Relaxed structures from a DFT study of these cases:
- HfCl4 adsorbed on a full inhibitor layer of butylamine (bound by BuNH2 + OH* → C4H10N* + H2O; 4.2 per nm²) on amorphous HfO2 with 6.7 OH per nm²
- the reaction HfCl4 → HfCl3* + Cl* at a full inhibitor layer of butylamine (bound by BuNH2 + OH* → C4H10N* + H2O; 4.2 per nm²) on amorphous HfO2 with 6.7 OH per nm²
- the reaction O-H* + HfCl4 → O-HfCl3* + HCl at a full inhibitor layer of butylamine (bound by BuNH2 + OH* → C4H10N* + H2O; 4.2 per nm²) on amorphous HfO2 with 6.7 OH per nm²
- the reaction [C4H10N]* + HfCl4 → Cl* + [C4H10N]HfCl3 at a full inhibitor layer of butylamine (bound by BuNH2 + OH* → C4H10N* + H2O; 4.2 per nm²) on amorphous HfO2 with 6.7 OH per nm²
- HfCl4 adsorbed on a full inhibitor layer of butylamine (bound by BuNH2 + OH* → C4H10N* + H2O; 4.2 per nm²), less one molecule per cell, on amorphous HfO2 with 6.7 OH per nm²
- the reaction HfCl4 → HfCl3* + Cl* at a full inhibitor layer of butylamine (bound by BuNH2 + OH* → C4H10N* + H2O; 4.2 per nm²), less one molecule per cell, on amorphous HfO2 with 6.7 OH per nm²
- the reaction [C4H10N]* + HfCl4 → Cl* + [C4H10N]HfCl3 at a full inhibitor layer of butylamine (bound by BuNH2 + OH* → C4H10N* + H2O; 4.2 per nm²), less one molecule per cell, on amorphous HfO2 with 6.7 OH per nm²
- the reaction O-H* + HfCl4 → O-HfCl3* + HCl at a full inhibitor layer of butylamine (bound by BuNH2 + OH* → C4H10N* + H2O; 4.2 per nm²), less one molecule per cell, on amorphous HfO2 with 6.7 OH per nm²

They can include metastable forms and reference structures, such as a clean host or a free molecule. Learned potentials proposed many of the starting structures, and made any amorphous part.

A slab (C16H50Hf28N4O59), relaxed in r2SCAN+rVV10 with the first 49 atoms held:
157
Lattice="11.0452 0 0 -0.3012 10.8186 0 0 0 30" pbc="T T F"
H 3.936 6.808 6
O 4.147 7.473 6.655
H 0.503 1.544 7.021
H 2.618 3.776 7.005
O 1.034 0.885 7.479
O 1.971 3.436 7.627
H 6.892 8.544 7.691
O 1.544 9.102 7.87
O 9.528 8.735 8.066
Hf 3.057 7.979 8.209
H 4.377 10.627 8.22
O 2.018 6.307 8.3
O 4.565 9.685 8.312
O 6.901 8.257 8.61
Hf -0.088 9.996 8.559
O 10.165 4.413 8.75
Hf 2.333 1.742 8.914
O 4.261 1.958 8.916
Hf 1.026 4.792 8.981
H 6.879 6.044 8.958
O 9.872 0.572 9.287
O 6.962 5.309 9.578
O 7.571 2.533 9.751
Hf 8.725 8.243 9.782
O 1.72 0.124 9.932
Hf 5.617 9.168 10.042
O 1.548 3.061 10.13
Hf 8.717 4.309 10.109
O 3.958 7.954 10.117
Hf 5.618 2.347 10.356
O 9.403 6.454 10.389
O 10.53 9.066 10.431
O 5.564 0.263 10.567
Hf 8.797 1.012 10.78
O 7.66 9.826 10.836
O 0.983 5.385 10.872
O 5.046 4.194 10.951
O 6.887 7.56 10.973
O 9.74 2.813 11.216
Hf 6.206 5.764 11.69
O 1.466 8.172 11.661
Hf 0.733 10.249 11.7
Hf -0.152 6.857 11.828
Hf 0.517 3.438 11.92
O 7.726 4.499 11.956
O 4.279 2.079 12.061
O 6.846 1.814 12.203
Hf 3.387 7.977 12.179
O 5.192 9.052 12.168
O 9.97 0.183 12.262
O 4.175 6.119 12.347
O 1.004 1.492 12.357
O 2.793 10.19 12.539
Hf 5.151 0.293 12.631
O 10.286 5.035 12.597
Hf 7.379 8.686 12.747
Hf 4.046 3.962 12.817
O 9.409 8.101 12.796
O 2.077 4.001 13.151
O 6.738 6.892 13.464
O 6.705 10.462 13.477
Hf 7.479 3.153 13.59
O 5.804 4.318 13.631
O 0.441 9.916 13.728
O 0.394 6.857 13.906
Hf 10.79 1.069 13.995
O -0.045 3.153 14.212
O 3.005 8.118 14.241
O 8.863 1.754 14.272
O 4.471 0.059 14.54
Hf 10.247 5.14 14.584
Hf 10.157 8.617 14.749
O 8.3 4.701 14.835
Hf 2.247 10.094 14.758
O 3.872 2.803 14.874
O 7.936 8.757 14.86
O 6.544 1.893 15.05
H 5.75 4.986 14.977
Hf 7.895 0.155 15.129
O 1.575 1.225 15.102
Hf 1.886 3.345 15.111
O 3.215 5.241 15.127
Hf 1.905 6.815 15.344
Hf 7.491 6.69 15.383
O 9.614 10.534 15.39
O 9.512 6.839 15.609
O 0.764 5.014 15.839
O 5.858 5.44 15.892
O 0.965 8.622 15.852
Hf 4.843 1.459 15.963
O 6.221 10.783 16.687
N 3.118 10.655 16.816
Hf 4.191 4.91 16.93
H 3.75 9.87 17.004
H 6.105 9.875 17.014
H 7.313 2.93 17.151
O 2.59 3.444 17.171
O 2.916 6.67 17.173
N 7.047 7.507 17.264
H 8.301 9.181 17.519
N 5.26 3.003 17.567
H 1.814 0.767 17.755
H 1.9 3.743 17.773
H 6.453 6.955 17.88
C 6.67 3.141 18.009
H 2.832 7.179 17.981
C 8.031 8.252 18.045
H 1.573 9.855 18.025
C 2.198 10.757 17.958
H 8.981 7.7 18.144
H 6.892 4.18 18.295
H 4.695 2.8 18.392
H 6.736 1.195 18.91
N 4.628 5.57 18.855
C 7.014 2.222 19.175
C 3.201 0.168 19.29
H 3.741 1.124 19.256
H 8.101 2.223 19.318
H 4.659 7.65 19.251
H 5.277 4.979 19.364
C 7.564 8.605 19.449
H 6.623 9.17 19.401
H 3.668 10.213 19.438
C 4.283 6.709 19.689
H 3.186 6.821 19.766
H 8.62 10.427 19.896
H 7.334 7.669 19.975
H 9.598 8.981 20.032
C 8.603 9.389 20.245
H 1.423 0.867 20.272
H 5.263 2.725 20.35
C 2.244 0.168 20.474
C 6.346 2.617 20.488
H 1.48 9.997 20.561
H 6.711 3.605 20.796
H 5.888 6.427 21.087
C 4.807 6.612 21.115
H 6.2 0.624 21.306
H 5.007 8.723 21.416
C 6.601 1.601 21.59
H 4.355 5.742 21.607
H 3.341 1.549 21.736
C 8.353 9.343 21.747
C 2.923 0.54 21.786
H 7.672 1.476 21.767
C 4.531 7.874 21.92
H 3.455 8.08 21.912
H 7.351 9.699 21.995
H 3.444 10.675 22.009
H 8.437 8.318 22.118
H 9.07 9.956 22.298
H 6.133 1.891 22.533
H 2.225 0.509 22.625
H 6.106 7.605 23.384
C 5.029 7.788 23.356
H 4.54 6.971 23.892
H 4.834 8.711 23.905

A slab (C16Cl4H50Hf29N4O59), relaxed in r2SCAN+rVV10 with the first 49 atoms held:
162
Lattice="11.0452 0 0 -0.3012 10.8186 0 0 0 30" pbc="T T F"
H 3.936 6.808 6
O 4.147 7.473 6.655
H 0.503 1.544 7.021
H 2.618 3.776 7.005
O 1.034 0.885 7.479
O 1.971 3.436 7.627
H 6.892 8.544 7.691
O 1.544 9.102 7.87
O 9.528 8.735 8.066
Hf 3.057 7.979 8.209
H 4.377 10.627 8.22
O 2.018 6.307 8.3
O 4.565 9.685 8.312
O 6.901 8.257 8.61
Hf -0.088 9.996 8.559
O 10.165 4.413 8.75
Hf 2.333 1.742 8.914
O 4.261 1.958 8.916
Hf 1.026 4.792 8.981
H 6.879 6.044 8.958
O 9.872 0.572 9.287
O 6.962 5.309 9.578
O 7.571 2.533 9.751
Hf 8.725 8.243 9.782
O 1.72 0.124 9.932
Hf 5.617 9.168 10.042
O 1.548 3.061 10.13
Hf 8.717 4.309 10.109
O 3.958 7.954 10.117
Hf 5.618 2.347 10.356
O 9.403 6.454 10.389
O 10.53 9.066 10.431
O 5.564 0.263 10.567
Hf 8.797 1.012 10.78
O 7.66 9.826 10.836
O 0.983 5.385 10.872
O 5.046 4.194 10.951
O 6.887 7.56 10.973
O 9.74 2.813 11.216
Hf 6.206 5.764 11.69
O 1.466 8.172 11.661
Hf 0.733 10.249 11.7
Hf -0.152 6.857 11.828
Hf 0.517 3.438 11.92
O 7.726 4.499 11.956
O 4.279 2.079 12.061
O 6.846 1.814 12.203
Hf 3.387 7.977 12.179
O 5.192 9.052 12.168
O 9.968 0.19 12.268
O 4.159 6.118 12.346
O 0.991 1.499 12.357
O 2.791 10.188 12.532
Hf 5.164 0.298 12.629
O 10.274 5.033 12.607
Hf 4.032 3.959 12.804
O 9.419 8.095 12.801
Hf 7.375 8.681 12.76
O 2.07 3.971 13.173
O 6.732 6.896 13.475
O 6.709 10.466 13.481
Hf 7.461 3.158 13.585
O 5.786 4.319 13.611
O 0.438 9.918 13.719
O 0.432 6.796 13.923
Hf 10.792 1.078 14.001
O 8.87 1.766 14.243
O 3.054 8.137 14.246
O -0.017 3.181 14.27
O 4.469 0.089 14.522
Hf 10.194 5.122 14.589
Hf 10.149 8.621 14.746
Hf 2.257 10.13 14.741
O 8.275 4.717 14.79
O 3.883 2.803 14.891
O 7.923 8.765 14.872
O 1.655 1.206 15.036
O 6.546 1.917 15.039
H 5.717 4.964 14.998
Hf 7.907 0.18 15.123
Hf 1.93 3.289 15.154
O 3.108 5.216 15.157
Hf 1.951 6.895 15.318
Hf 7.459 6.702 15.426
O 9.613 10.532 15.365
O 9.493 6.847 15.566
O 0.955 8.641 15.833
O 5.815 5.407 15.906
Hf 4.871 1.445 15.982
O 0.62 5.065 16.07
O 6.501 0.04 16.654
N 3.18 10.572 16.789
H 3.85 9.8 16.864
Hf 4.135 4.9 16.984
H 6.095 10.009 17.098
O 2.396 3.647 17.241
O 2.935 6.722 17.151
H 7.145 2.783 17.27
N 6.948 7.503 17.263
Cl 10.8 2.088 17.381
H 8.129 9.211 17.459
N 5.078 2.935 17.649
H 6.331 6.913 17.818
H 1.836 0.436 17.866
Hf 0.614 4.341 17.937
H 2.702 7.082 18.013
H 1.806 9.535 18.015
C 2.324 10.504 17.981
C 6.493 2.979 18.124
C 7.555 8.523 18.096
Cl 9.31 4.853 18.197
H 4.477 2.723 18.447
H 6.764 3.991 18.44
H 6.784 9.145 18.595
N 4.715 5.606 18.831
H 9.333 7.507 18.764
H 6.346 1.027 18.996
C 8.493 8.051 19.203
H 7.87 1.839 19.3
C 6.786 1.995 19.252
H 5.327 4.924 19.273
H 3.991 10.142 19.302
C 3.058 10.724 19.298
H 3.658 0.957 19.39
H 9.563 9.904 19.389
H 3.749 7.359 19.488
Cl 1.186 6.021 19.565
H 5.49 7.396 19.644
H 0.651 1.793 19.656
C 4.617 6.734 19.74
H 7.966 7.332 19.845
C 9 9.22 20.04
Cl 1.039 2.841 20.312
H 8.145 9.797 20.417
H 1.191 10.699 20.378
H 5.263 2.842 20.547
H 2.11 9.231 20.515
C 2.214 10.322 20.502
C 6.292 2.461 20.623
H 7.295 4.401 20.594
H 10.743 8.22 20.851
C 7.196 3.523 21.238
C 4.486 6.299 21.195
C 9.874 8.777 21.205
H 6.235 1.601 21.297
H 3.593 5.674 21.286
H 5.799 8.88 21.264
H 8.204 3.127 21.382
H 5.346 5.665 21.442
H 10.231 9.627 21.791
C 2.789 10.815 21.82
H 3.11 1.088 21.852
H 9.316 8.12 21.878
H 3.816 10.467 21.95
H 3.542 8.073 21.965
H 6.822 3.857 22.208
C 4.42 7.457 22.186
C 5.674 8.328 22.199
H 6.57 7.717 22.339
H 2.207 10.463 22.674
H 5.641 9.06 23.008
H 4.257 7.051 23.189

A slab (C16Cl3H49Hf29N4O59), relaxed in r2SCAN+rVV10 with the first 49 atoms held:
160
Lattice="11.0452 0 0 -0.3012 10.8186 0 0 0 30" pbc="T T F"
H 3.936 6.808 6
O 4.147 7.473 6.655
H 0.503 1.544 7.021
H 2.618 3.776 7.005
O 1.034 0.885 7.479
O 1.971 3.436 7.627
H 6.892 8.544 7.691
O 1.544 9.102 7.87
O 9.528 8.735 8.066
Hf 3.057 7.979 8.209
H 4.377 10.627 8.22
O 2.018 6.307 8.3
O 4.565 9.685 8.312
O 6.901 8.257 8.61
Hf -0.088 9.996 8.559
O 10.165 4.413 8.75
Hf 2.333 1.742 8.914
O 4.261 1.958 8.916
Hf 1.026 4.792 8.981
H 6.879 6.044 8.958
O 9.872 0.572 9.287
O 6.962 5.309 9.578
O 7.571 2.533 9.751
Hf 8.725 8.243 9.782
O 1.72 0.124 9.932
Hf 5.617 9.168 10.042
O 1.548 3.061 10.13
Hf 8.717 4.309 10.109
O 3.958 7.954 10.117
Hf 5.618 2.347 10.356
O 9.403 6.454 10.389
O 10.53 9.066 10.431
O 5.564 0.263 10.567
Hf 8.797 1.012 10.78
O 7.66 9.826 10.836
O 0.983 5.385 10.872
O 5.046 4.194 10.951
O 6.887 7.56 10.973
O 9.74 2.813 11.216
Hf 6.206 5.764 11.69
O 1.466 8.172 11.661
Hf 0.733 10.249 11.7
Hf -0.152 6.857 11.828
Hf 0.517 3.438 11.92
O 7.726 4.499 11.956
O 4.279 2.079 12.061
O 6.846 1.814 12.203
Hf 3.387 7.977 12.179
O 5.192 9.052 12.168
O 9.965 0.184 12.264
O 1.001 1.491 12.349
O 4.168 6.129 12.341
O 2.79 10.184 12.542
Hf 5.165 0.303 12.637
O 10.263 5.041 12.588
Hf 4.032 3.961 12.802
O 9.418 8.103 12.808
Hf 7.374 8.681 12.762
O 2.066 4.042 13.181
O 6.75 6.895 13.478
O 6.701 10.46 13.497
Hf 7.451 3.161 13.583
O 5.792 4.35 13.592
O 0.431 9.908 13.728
O 0.431 6.801 13.911
Hf 10.766 1.063 13.987
O -0.048 3.145 14.169
O 8.843 1.754 14.264
O 2.994 8.124 14.269
O 4.461 0.086 14.533
Hf 10.195 5.094 14.565
Hf 2.257 10.097 14.748
O 3.872 2.857 14.793
O 8.282 4.686 14.826
Hf 10.131 8.632 14.754
O 7.924 8.763 14.884
O 1.61 1.205 15.042
O 6.488 1.922 14.975
H 5.751 4.976 14.985
Hf 7.876 0.191 15.148
Hf 1.895 3.244 15.106
O 3.216 5.378 15.221
Hf 1.847 6.857 15.346
Hf 7.477 6.701 15.428
O 9.594 10.541 15.381
O 9.516 6.83 15.548
O 0.693 4.96 15.905
O 5.862 5.4 15.903
O 0.951 8.639 15.867
Hf 4.814 1.504 15.953
O 6.467 0.19 16.69
N 3.108 10.684 16.801
Hf 4.168 4.882 16.948
H 3.782 9.944 17.022
O 2.537 3.511 17.099
H 7.281 2.885 17.157
N 6.985 7.486 17.273
H 6.129 10.291 17.333
H 7.947 9.328 17.365
Cl 10.708 2.441 17.471
O 2.219 6.246 17.469
H 1.619 0.576 17.602
N 5.217 3.021 17.569
H 6.327 6.93 17.817
C 2.145 10.754 17.918
C 6.641 3.154 18
Hf 0.927 4.46 17.953
C 7.416 8.634 18.033
H 1.707 9.762 18.092
H 6.891 4.201 18.22
H 2.355 6.852 18.208
H 4.665 2.782 18.397
H 6.539 9.183 18.443
Cl 9.969 5.587 18.58
N 4.66 5.856 18.688
H 9.245 7.916 18.885
H 6.563 1.281 19.024
H 3.3 1.518 19.1
H 5.409 5.34 19.148
H 4.587 7.929 19.118
C 3.022 0.464 19.222
C 6.955 2.286 19.212
C 8.337 8.411 19.227
H 9.261 10.351 19.21
H 8.043 2.186 19.298
C 4.276 6.963 19.55
H 3.642 10.736 19.472
H 3.18 7.011 19.667
H 7.86 7.724 19.938
C 8.703 9.721 19.915
H 1.12 0.901 20.108
Cl 1.853 4.312 20.148
H 7.794 10.282 20.167
H 7.367 4.787 20.348
C 2.031 0.354 20.374
H 5.357 3.165 20.391
C 6.398 2.837 20.526
H 1.434 10.124 20.488
H 5.372 9.571 20.558
H 5.909 6.678 20.912
H 10.429 8.918 20.947
C 4.824 6.827 20.965
C 7.239 3.983 21.078
C 9.531 9.498 21.172
H 6.354 2.032 21.266
H 8.243 3.632 21.332
H 4.399 5.915 21.394
H 2.865 1.933 21.597
C 5.451 9.214 21.588
H 9.845 10.441 21.624
C 2.588 0.881 21.688
H 3.48 8.334 21.726
H 6.493 8.931 21.756
C 4.526 8.033 21.855
H 8.964 8.938 21.92
H 3.479 0.322 21.985
H 6.793 4.414 21.976
H 5.227 10.058 22.242
H 1.857 0.798 22.494
H 4.627 7.734 22.902

A slab (C16H50Hf28N4O59), relaxed in r2SCAN+rVV10 with the first 49 atoms held:
157
Lattice="11.0452 0 0 -0.3012 10.8186 0 0 0 30" pbc="T T F"
H 3.936 6.808 6
O 4.147 7.473 6.655
H 0.503 1.544 7.021
H 2.618 3.776 7.005
O 1.034 0.885 7.479
O 1.971 3.436 7.627
H 6.892 8.544 7.691
O 1.544 9.102 7.87
O 9.528 8.735 8.066
Hf 3.057 7.979 8.209
H 4.377 10.627 8.22
O 2.018 6.307 8.3
O 4.565 9.685 8.312
O 6.901 8.257 8.61
Hf -0.088 9.996 8.559
O 10.165 4.413 8.75
Hf 2.333 1.742 8.914
O 4.261 1.958 8.916
Hf 1.026 4.792 8.981
H 6.879 6.044 8.958
O 9.872 0.572 9.287
O 6.962 5.309 9.578
O 7.571 2.533 9.751
Hf 8.725 8.243 9.782
O 1.72 0.124 9.932
Hf 5.617 9.168 10.042
O 1.548 3.061 10.13
Hf 8.717 4.309 10.109
O 3.958 7.954 10.117
Hf 5.618 2.347 10.356
O 9.403 6.454 10.389
O 10.53 9.066 10.431
O 5.564 0.263 10.567
Hf 8.797 1.012 10.78
O 7.66 9.826 10.836
O 0.983 5.385 10.872
O 5.046 4.194 10.951
O 6.887 7.56 10.973
O 9.74 2.813 11.216
Hf 6.206 5.764 11.69
O 1.466 8.172 11.661
Hf 0.733 10.249 11.7
Hf -0.152 6.857 11.828
Hf 0.517 3.438 11.92
O 7.726 4.499 11.956
O 4.279 2.079 12.061
O 6.846 1.814 12.203
Hf 3.387 7.977 12.179
O 5.192 9.052 12.168
O 9.965 0.184 12.266
O 4.174 6.123 12.349
O 1.001 1.492 12.355
O 2.792 10.191 12.545
Hf 5.153 0.295 12.638
O 10.285 5.038 12.6
Hf 7.381 8.683 12.746
Hf 4.044 3.957 12.814
O 9.411 8.103 12.802
O 2.074 4.007 13.147
O 6.747 6.892 13.461
O 6.708 10.459 13.474
Hf 7.476 3.156 13.584
O 5.805 4.331 13.618
O 0.441 9.918 13.73
O 0.397 6.858 13.91
Hf 10.786 1.071 13.995
O -0.046 3.156 14.208
O 3.001 8.115 14.247
O 8.861 1.764 14.286
O 4.473 0.057 14.548
Hf 10.246 5.142 14.587
O 3.876 2.812 14.832
O 8.299 4.707 14.839
Hf 10.157 8.621 14.753
Hf 2.249 10.093 14.758
H 5.73 5.03 14.928
O 7.933 8.757 14.87
O 6.521 1.883 15.013
Hf 7.887 0.163 15.127
O 1.573 1.233 15.091
Hf 1.882 3.35 15.102
O 3.2 5.236 15.134
Hf 7.499 6.701 15.391
Hf 1.898 6.817 15.357
O 9.609 10.539 15.393
O 9.523 6.844 15.619
O 0.764 5.005 15.844
O 5.831 5.486 15.846
O 0.967 8.628 15.859
Hf 4.823 1.484 15.958
O 6.208 10.798 16.679
H 7.367 3.202 16.778
N 3.08 10.711 16.827
Hf 4.207 4.911 16.914
H 6.081 9.891 16.998
O 2.682 3.367 17.141
H 3.691 9.932 17.087
O 2.902 6.644 17.197
N 7.054 7.443 17.293
N 5.406 3.049 17.494
H 8.422 9.014 17.489
H 1.711 0.857 17.598
C 6.842 3.337 17.726
H 9.371 2.098 17.817
C 2.399 0.065 17.908
H 2.063 3.482 17.868
H 6.393 6.938 17.879
H 6.987 4.395 17.985
H 9.272 4.592 17.965
H 2.838 7.161 18.001
H 1.485 9.977 18.014
C 7.976 8.22 18.108
H 4.98 2.841 18.399
H 8.833 7.615 18.454
H 7.183 1.434 18.66
C 9.02 2.565 18.749
C 7.493 2.475 18.798
C 9.561 3.99 18.831
N 4.673 5.533 18.843
H 10.654 4 18.876
H 6.469 9.465 19.024
H 3.641 1.319 19.136
H 5.453 5.016 19.24
C 3.018 0.422 19.252
C 7.34 8.871 19.33
H 8.711 10.515 19.4
H 9.441 1.967 19.564
H 4.627 7.534 19.558
H 3.397 10.438 19.57
H 9.189 4.502 19.724
H 7.137 2.788 19.791
C 4.243 6.529 19.808
H 3.144 6.603 19.806
H 1.307 1.476 20.008
H 6.957 8.087 19.997
C 8.312 9.763 20.09
C 1.978 0.671 20.336
H 9.172 9.167 20.417
H 1.046 10.6 20.445
H 7.13 0.251 20.979
H 4.358 4.069 21.075
C 4.666 6.192 21.235
H 5.763 6.138 21.275
C 7.673 10.449 21.289
H 3.21 1.94 21.588
C 2.601 1.037 21.676
H 2.98 4.946 21.702
C 4.074 4.884 21.749
H 8.685 0.273 21.815
H 4.375 7.013 21.899
H 3.252 0.236 22.035
H 7.296 9.714 22.005
H 1.843 1.221 22.44
H 5.6 4.464 23.23
C 4.513 4.555 23.169
H 4.081 3.614 23.515
H 4.209 5.338 23.867

A slab (C16Cl4H50Hf29N4O59), relaxed in r2SCAN+rVV10 with the first 49 atoms held:
162
Lattice="11.0452 0 0 -0.3012 10.8186 0 0 0 30" pbc="T T F"
H 3.936 6.808 6
O 4.147 7.473 6.655
H 0.503 1.544 7.021
H 2.618 3.776 7.005
O 1.034 0.885 7.479
O 1.971 3.436 7.627
H 6.892 8.544 7.691
O 1.544 9.102 7.87
O 9.528 8.735 8.066
Hf 3.057 7.979 8.209
H 4.377 10.627 8.22
O 2.018 6.307 8.3
O 4.565 9.685 8.312
O 6.901 8.257 8.61
Hf -0.088 9.996 8.559
O 10.165 4.413 8.75
Hf 2.333 1.742 8.914
O 4.261 1.958 8.916
Hf 1.026 4.792 8.981
H 6.879 6.044 8.958
O 9.872 0.572 9.287
O 6.962 5.309 9.578
O 7.571 2.533 9.751
Hf 8.725 8.243 9.782
O 1.72 0.124 9.932
Hf 5.617 9.168 10.042
O 1.548 3.061 10.13
Hf 8.717 4.309 10.109
O 3.958 7.954 10.117
Hf 5.618 2.347 10.356
O 9.403 6.454 10.389
O 10.53 9.066 10.431
O 5.564 0.263 10.567
Hf 8.797 1.012 10.78
O 7.66 9.826 10.836
O 0.983 5.385 10.872
O 5.046 4.194 10.951
O 6.887 7.56 10.973
O 9.74 2.813 11.216
Hf 6.206 5.764 11.69
O 1.466 8.172 11.661
Hf 0.733 10.249 11.7
Hf -0.152 6.857 11.828
Hf 0.517 3.438 11.92
O 7.726 4.499 11.956
O 4.279 2.079 12.061
O 6.846 1.814 12.203
Hf 3.387 7.977 12.179
O 5.192 9.052 12.168
O 9.949 0.177 12.265
O 0.978 1.486 12.313
O 4.161 6.101 12.342
O 2.811 10.162 12.524
Hf 5.152 0.291 12.639
O 10.275 5.038 12.57
Hf 3.99 3.987 12.705
Hf 7.379 8.698 12.746
O 9.41 8.086 12.768
O 2.104 3.89 13.31
O 6.715 6.889 13.481
O 6.686 10.464 13.492
Hf 7.425 3.108 13.64
O 5.663 4.182 13.679
O 0.435 9.909 13.691
O 0.426 6.796 13.907
Hf 10.781 1.08 13.982
O 8.845 1.751 14.231
O -0.061 3.166 14.165
O 3.032 8.094 14.258
O 4.418 0.199 14.516
Hf 10.164 5.092 14.551
O 8.233 4.728 14.688
Hf 10.158 8.633 14.722
Hf 2.248 10.116 14.729
O 7.96 8.779 14.813
O 1.647 1.183 14.963
H 5.81 4.908 14.973
Hf 7.922 0.144 15.143
O 6.567 1.871 15.18
Hf 1.807 3.249 15.338
O 3.141 5.24 15.417
Hf 7.458 6.74 15.393
Hf 1.866 6.847 15.362
O 9.633 10.536 15.364
O 9.478 6.853 15.529
O 3.778 2.745 15.621
O 0.937 8.66 15.796
O 0.629 5.036 15.932
O 5.944 5.33 15.898
Hf 4.972 1.194 16.201
O 6.241 10.533 16.626
H 6.221 9.523 16.796
N 3.176 10.41 16.797
Hf 4.367 4.503 16.873
H 3.746 9.563 16.896
N 6.651 7.813 17.046
Cl 0.082 2.411 17.131
O 1.804 6.656 17.465
H 5.831 7.363 17.453
O 2.364 3.981 17.578
Cl 9.062 4.839 17.758
N 5.129 2.593 17.918
H 7.226 2.553 17.95
H 8.141 9.071 17.882
H 1.388 9.938 17.858
H 1.581 7.449 17.97
C 2.324 10.496 18.003
H 2.322 0.722 18.132
Hf 0.446 5.078 18.053
C 7.563 8.177 18.161
H 2.296 3.289 18.253
H 8.302 7.393 18.361
N 4.637 5.651 18.533
H 4.395 2.479 18.622
C 6.408 2.671 18.667
H 5.642 5.781 18.677
H 3.388 8.955 19.033
H 8.955 0.625 19.141
H 9.211 2.369 19.105
H 6.535 3.668 19.11
C 3.045 9.979 19.239
H 6.432 0.63 19.314
H 6.059 9.25 19.258
Cl -0.182 6.997 19.433
C 6.789 8.451 19.441
H 3.955 10.575 19.396
H 2.878 5.934 19.609
H 6.199 7.559 19.683
C 9.032 1.522 19.765
C 6.496 1.627 19.768
C 3.956 5.954 19.782
Cl 0.85 3.879 20.102
H 4.185 6.978 20.114
H 1.343 0.982 20.162
H 9.917 1.416 20.394
H 5.621 1.738 20.422
H 1.335 9.331 20.371
H 8.241 9.691 20.437
C 2.2 9.988 20.508
C 7.773 1.724 20.597
H 3.983 3.974 20.606
C 7.651 8.794 20.647
H 8.371 7.989 20.816
C 2.032 0.565 20.898
C 4.288 4.985 20.909
H 2.877 1.257 20.987
H 7.814 2.701 21.091
H 5.377 4.952 21.056
H 2.789 9.552 21.321
H 7.726 0.978 21.395
H 6.062 9.799 21.735
H 1.514 0.559 21.858
C 6.801 9.007 21.893
H 2.525 5.448 22.036
H 6.253 8.096 22.149
C 3.599 5.348 22.218
H 3.952 6.332 22.548
H 7.408 9.283 22.756
H 3.455 3.339 23.008
C 3.844 4.315 23.308
H 4.912 4.2 23.509
H 3.356 4.593 24.243
